Relaxed surfaces of TlNi2S2 (I4/mmm)

Miller indices refer to the conventional cell with roughly a = 3.8 Å, c = 12.8 Å. A slab's termination, or an adsorbate's site, needn't be the most stable one. Unless it was free, the lattice is the bulk crystal's, which may come from another functional.

A (001) slab (8 Ni, 8 S and 4 Tl atoms), relaxed in RPBE:
20
Lattice="5.4654 0 0 0 5.4654 0 0 0 27.6421" pbc="T T F"
Tl 0 0 7.692
S 2.733 0 9.317
S 0 2.733 9.317
Ni 1.343 1.343 10.501
Ni 4.122 1.343 10.501
Ni 1.343 4.122 10.501
Ni 4.122 4.122 10.501
S 2.733 2.733 11.598
S 0 0 11.793
Tl 2.733 0 13.821
Tl 0 2.733 13.821
S 2.733 2.733 15.849
S 0 0 16.044
Ni 1.389 1.389 17.141
Ni 4.076 1.389 17.141
Ni 1.389 4.076 17.141
Ni 4.076 4.076 17.141
S 2.733 0 18.325
S 0 2.733 18.325
Tl 2.733 2.733 19.95

A (001) slab with H added as an adsorbate (1 H, 16 Ni, 16 S and 8 Tl atoms), relaxed in RPBE with the first 22 atoms held:
41
Lattice="5.4654 5.4654 0 -5.4654 5.4654 0 0 0 27.6421" pbc="T T F"
Tl 0 0 6.442
Tl 0 5.465 6.442
S 0 2.733 8.067
S -2.733 5.465 8.067
S 2.733 5.465 8.067
S 0 8.198 8.067
Ni -1.343 1.343 9.251
Ni 1.343 1.343 9.251
Ni -4.122 4.122 9.251
Ni -1.343 4.122 9.251
Ni 1.343 4.122 9.251
Ni 4.122 4.122 9.251
Ni -1.343 6.809 9.251
Ni 1.343 6.809 9.251
S -2.733 2.733 10.348
S 2.733 2.733 10.348
S 0 0 10.543
S 0 5.465 10.543
Tl 0 2.733 12.571
Tl -2.733 5.465 12.571
Tl 2.733 5.465 12.571
Tl 0 8.198 12.571
S 0 0.018 14.809
S -2.713 2.722 14.762
S 2.713 2.722 14.762
S 0 5.435 14.827
Ni -3.67 4.519 15.449
Ni 3.67 4.519 15.449
Ni -1.8 6.394 15.466
Ni 1.8 6.394 15.466
Ni -1.311 1.415 16.171
Ni 1.311 1.415 16.171
Ni -1.315 4.036 16.179
Ni 1.315 4.036 16.179
S -2.747 5.448 17.273
S 2.747 5.448 17.273
S 0 2.723 17.406
Tl -2.529 7.996 19.317
Tl 2.529 7.996 19.317
H 0 6.008 19.472
S 0 6.999 20.394

A (001) slab with H added as an adsorbate (1 H, 16 Ni, 16 S and 8 Tl atoms), relaxed in RPBE with the first 22 atoms held:
41
Lattice="5.4654 5.4654 0 -5.4654 5.4654 0 0 0 27.6421" pbc="T T F"
Tl 0 0 6.442
Tl 0 5.465 6.442
S 0 2.733 8.067
S -2.733 5.465 8.067
S 2.733 5.465 8.067
S 0 8.198 8.067
Ni -1.343 1.343 9.251
Ni 1.343 1.343 9.251
Ni -4.122 4.122 9.251
Ni -1.343 4.122 9.251
Ni 1.343 4.122 9.251
Ni 4.122 4.122 9.251
Ni -1.343 6.809 9.251
Ni 1.343 6.809 9.251
S -2.733 2.733 10.348
S 2.733 2.733 10.348
S 0 0 10.543
S 0 5.465 10.543
Tl 0 2.733 12.571
Tl -2.733 5.465 12.571
Tl 2.733 5.465 12.571
Tl 0 8.198 12.571
S -2.625 8.24 14.516
S 2.625 8.24 14.516
S 0 0.087 14.806
S 0 5.432 14.793
Ni -1.36 3.916 15.791
Ni 1.36 3.916 15.791
Ni -4.064 4.149 15.81
Ni 4.064 4.149 15.81
Ni -1.467 6.814 15.892
Ni 1.467 6.814 15.892
Ni -4.251 6.646 16.618
Ni 4.251 6.646 16.618
S 0 8.18 16.926
S -2.577 5.322 17.154
S 2.577 5.322 17.154
S 0 2.947 17.306
H 0 0.535 17.462
Tl -2.612 8.097 18.801
Tl 2.612 8.097 18.801

A (001) slab with CO added as an adsorbate (1 C, 16 Ni, 1 O, 16 S and 8 Tl atoms), relaxed in RPBE with the first 22 atoms held:
42
Lattice="5.4654 5.4654 0 -5.4654 5.4654 0 0 0 27.6421" pbc="T T F"
Tl 0 0 6.442
Tl 0 5.465 6.442
S 0 2.733 8.067
S -2.733 5.465 8.067
S 2.733 5.465 8.067
S 0 8.198 8.067
Ni -1.343 1.343 9.251
Ni 1.343 1.343 9.251
Ni -4.122 4.122 9.251
Ni -1.343 4.122 9.251
Ni 1.343 4.122 9.251
Ni 4.122 4.122 9.251
Ni -1.343 6.809 9.251
Ni 1.343 6.809 9.251
S -2.733 2.733 10.348
S 2.733 2.733 10.348
S 0 0 10.543
S 0 5.465 10.543
Tl 0 2.733 12.571
Tl -2.733 5.465 12.571
Tl 2.733 5.465 12.571
Tl 0 8.198 12.571
S 2.811 2.811 14.475
S 2.695 8.16 14.591
S 0.011 5.477 14.676
S 0.063 0.063 15.03
Ni -1.376 4.089 15.67
Ni 1.416 4.089 15.731
Ni -1.377 6.882 15.731
Ni 1.357 6.823 15.858
Ni 4.065 4.065 15.959
Ni 4.016 6.905 16.02
Ni 1.439 9.481 16.02
S 0.021 2.869 17.039
S 2.644 5.445 17.05
S -2.596 5.487 17.039
S -0.02 8.11 17.05
Ni 0.626 0.626 17.212
Tl 2.77 2.77 18.728
Tl -2.503 2.962 18.759
C 0.261 0.261 18.912
O 5.449 5.449 20.01

A (001) slab with CO added as an adsorbate (1 C, 16 Ni, 1 O, 16 S and 8 Tl atoms), relaxed in RPBE with the first 22 atoms held:
42
Lattice="5.4654 5.4654 0 -5.4654 5.4654 0 0 0 27.6421" pbc="T T F"
Tl 0 0 6.442
Tl 0 5.465 6.442
S 0 2.733 8.067
S -2.733 5.465 8.067
S 2.733 5.465 8.067
S 0 8.198 8.067
Ni -1.343 1.343 9.251
Ni 1.343 1.343 9.251
Ni -4.122 4.122 9.251
Ni -1.343 4.122 9.251
Ni 1.343 4.122 9.251
Ni 4.122 4.122 9.251
Ni -1.343 6.809 9.251
Ni 1.343 6.809 9.251
S -2.733 2.733 10.348
S 2.733 2.733 10.348
S 0 0 10.543
S 0 5.465 10.543
Tl 0 2.733 12.571
Tl -2.733 5.465 12.571
Tl 2.733 5.465 12.571
Tl 0 8.198 12.571
S -2.733 2.733 14.278
S 2.733 2.733 14.615
S 0 5.465 14.619
S 0 0 14.816
Ni -1.42 4.045 15.616
Ni 1.42 6.886 15.616
Ni 1.354 4.111 15.767
Ni -1.354 6.82 15.767
Ni 1.428 1.428 15.88
Ni 4.037 4.037 15.88
Ni -0.854 0.854 16.908
Ni -4.611 4.611 16.908
S -0.075 2.905 17.031
S -2.561 5.391 17.031
S 2.561 5.54 17.031
S 0.075 8.026 17.031
C 0 0 18.388
Tl 2.733 2.733 18.654
Tl -2.733 2.733 18.853
O 0 0 19.575

A (001) slab (16 Ni, 16 S and 8 Tl atoms), relaxed in RPBE with the first 22 atoms held:
40
Lattice="5.4654 5.4654 0 -5.4654 5.4654 0 0 0 27.6421" pbc="T T F"
Tl 0 0 6.442
Tl 0 5.465 6.442
S 0 2.733 8.067
S -2.733 5.465 8.067
S 2.733 5.465 8.067
S 0 8.198 8.067
Ni -1.343 1.343 9.251
Ni 1.343 1.343 9.251
Ni -4.122 4.122 9.251
Ni -1.343 4.122 9.251
Ni 1.343 4.122 9.251
Ni 4.122 4.122 9.251
Ni -1.343 6.809 9.251
Ni 1.343 6.809 9.251
S -2.733 2.733 10.348
S 2.733 2.733 10.348
S 0 0 10.543
S 0 5.465 10.543
Tl 0 2.733 12.571
Tl -2.733 5.465 12.571
Tl 2.733 5.465 12.571
Tl 0 8.198 12.571
S -2.726 2.74 14.599
S 2.741 2.741 14.599
S 0.003 0.003 14.773
S 0.004 5.469 14.784
Ni -1.375 1.397 15.878
Ni 1.395 1.395 15.881
Ni -4.068 4.09 15.878
Ni -1.384 4.081 15.906
Ni 1.4 4.089 15.885
Ni 4.082 4.082 15.899
Ni -1.377 6.866 15.885
Ni 1.395 6.86 15.891
S 0.014 2.739 17.073
S -2.727 5.479 17.073
S 2.744 5.48 17.073
S 0.015 8.209 17.073
Tl -2.715 2.751 18.699
Tl 2.752 2.752 18.698
